Relaxed surfaces of Ho3AlC3 (Pnma)

Miller indices refer to the conventional cell with roughly a = 10.0 Å, b = 3.5 Å, c = 11.1 Å. A slab's termination, or an adsorbate's site, needn't be the most stable one. Unless it was free, the lattice is the bulk crystal's, which may come from another functional.

A (100) slab (4 Al, 12 C and 12 Ho atoms), relaxed in r2SCAN:
28
Lattice="3.5003 0 0 0 11.424 0 0 0 25.4406" pbc="T T F"
Ho 0.875 8.015 7.783
C 2.625 9.721 7.886
Ho 0.875 11.263 8.402
Ho 2.625 4.572 9.181
C 2.625 7.034 9.333
C 2.625 1.675 9.492
Al 2.625 9.106 9.84
Al 0.875 2.319 10.281
C 0.875 4.344 10.702
C 0.875 9.863 10.677
Ho 0.875 6.77 10.981
Ho 2.625 0.215 11.354
C 0.875 1.623 12.412
Ho 2.625 3.446 12.385
C 2.625 7.335 13.028
Ho 0.875 9.158 13.056
Ho 0.875 5.927 14.086
Ho 2.625 1.058 14.46
C 2.625 10.056 14.738
C 2.625 4.151 14.763
Al 2.625 8.031 15.16
Al 0.875 3.394 15.6
C 0.875 7.387 15.949
C 0.875 1.322 16.108
Ho 0.875 10.284 16.26
Ho 2.625 5.551 17.039
C 0.875 4.009 17.554
Ho 2.625 2.303 17.657
